Relaxed surfaces of SrAl3 (Cmcm)

Miller indices refer to the conventional cell with roughly a = 4.5 Å, b = 18.7 Å, c = 4.5 Å. A slab's termination, or an adsorbate's site, needn't be the most stable one. Unless it was free, the lattice is the bulk crystal's, which may come from another functional.

A (110) slab (12 Al and 4 Sr atoms), relaxed in RPBE:
16
Lattice="4.5707 0 0 0 9.9102 0 0 0 23.2351" pbc="T T F"
Sr 1.143 7.657 7.777
Al 3.428 5.159 8.436
Al 1.143 3.768 8.561
Al 1.143 1.118 9.018
Al 3.428 9.799 9.296
Al 3.428 7.258 10.173
Al 1.143 5.665 10.548
Sr 3.428 2.901 11.168
Sr 1.143 9.058 12.067
Al 3.428 6.293 12.687
Al 1.143 4.701 13.062
Al 1.143 2.16 13.94
Al 3.428 0.93 14.217
Al 3.428 8.191 14.674
Al 1.143 6.8 14.799
Sr 3.428 4.302 15.458

A (110) slab with H added as an adsorbate (24 Al, 1 H and 8 Sr atoms), relaxed in RPBE with the first 18 atoms held:
33
Lattice="9.1415 0 0 0 9.9102 0 0 0 23.2351" pbc="T T F"
Sr 1.143 7.657 6.527
Sr 5.713 7.657 6.527
Al 3.428 5.159 7.186
Al 7.999 5.159 7.186
Al 1.143 3.768 7.311
Al 5.713 3.768 7.311
Al 1.143 1.118 7.768
Al 5.713 1.118 7.768
Al 3.428 9.799 8.046
Al 7.999 9.799 8.046
Al 3.428 7.258 8.923
Al 7.999 7.258 8.923
Al 1.143 5.665 9.298
Al 5.713 5.665 9.298
Sr 3.428 2.901 9.918
Sr 7.999 2.901 9.918
Sr 1.143 9.058 10.817
Sr 5.713 9.058 10.817
Al 3.446 6.272 11.453
Al 7.981 6.272 11.453
Al 1.143 4.689 11.747
Al 5.713 4.703 11.827
Al 1.143 2.171 12.667
Al 5.713 2.162 12.653
Al 3.43 0.938 12.964
Al 7.997 0.938 12.964
Al 3.464 8.206 13.432
Al 7.963 8.206 13.432
Al 1.143 6.814 13.531
Al 5.713 6.785 13.57
Sr 3.371 4.314 14.211
Sr 8.056 4.314 14.211
H 1.143 5.66 14.834

A (110) slab with H added as an adsorbate (24 Al, 1 H and 8 Sr atoms), relaxed in RPBE with the first 18 atoms held:
33
Lattice="9.1415 0 0 0 9.9102 0 0 0 23.2351" pbc="T T F"
Sr 1.143 7.657 6.527
Sr 5.713 7.657 6.527
Al 3.428 5.159 7.186
Al 7.999 5.159 7.186
Al 1.143 3.768 7.311
Al 5.713 3.768 7.311
Al 1.143 1.118 7.768
Al 5.713 1.118 7.768
Al 3.428 9.799 8.046
Al 7.999 9.799 8.046
Al 3.428 7.258 8.923
Al 7.999 7.258 8.923
Al 1.143 5.665 9.298
Al 5.713 5.665 9.298
Sr 3.428 2.901 9.918
Sr 7.999 2.901 9.918
Sr 1.143 9.058 10.817
Sr 5.713 9.058 10.817
Al 3.439 6.315 11.444
Al 8.002 6.299 11.447
Al 1.16 4.739 11.825
Al 5.71 4.727 11.814
Al 1.109 2.154 12.563
Al 5.711 2.199 12.7
Al 3.431 0.911 12.913
Al 7.956 0.921 13.014
Al 7.989 8.197 13.447
Al 3.4 8.188 13.467
Al 1.125 6.791 13.594
Al 5.698 6.816 13.552
H 2.291 1.988 13.958
Sr 3.431 4.335 14.201
Sr 7.97 4.339 14.219

A (110) slab with H added as an adsorbate (24 Al, 1 H and 8 Sr atoms), relaxed in RPBE with the first 18 atoms held:
33
Lattice="9.1415 0 0 0 9.9102 0 0 0 23.2351" pbc="T T F"
Sr 1.143 7.657 6.527
Sr 5.713 7.657 6.527
Al 3.428 5.159 7.186
Al 7.999 5.159 7.186
Al 1.143 3.768 7.311
Al 5.713 3.768 7.311
Al 1.143 1.118 7.768
Al 5.713 1.118 7.768
Al 3.428 9.799 8.046
Al 7.999 9.799 8.046
Al 3.428 7.258 8.923
Al 7.999 7.258 8.923
Al 1.143 5.665 9.298
Al 5.713 5.665 9.298
Sr 3.428 2.901 9.918
Sr 7.999 2.901 9.918
Sr 1.143 9.058 10.817
Sr 5.713 9.058 10.817
Al 3.428 6.253 11.417
Al 7.999 6.274 11.43
Al 1.134 4.648 11.788
Al 5.722 4.648 11.788
Al 1.147 2.142 12.694
Al 5.709 2.142 12.694
Al 3.428 0.943 12.997
Al 7.999 0.932 12.954
Al 1.059 6.765 13.402
Al 5.797 6.765 13.402
Al 3.428 8.19 13.371
Al 7.999 8.215 13.442
Sr 7.999 4.27 14.197
Sr 3.428 4.365 14.201
H 3.428 7.163 14.736
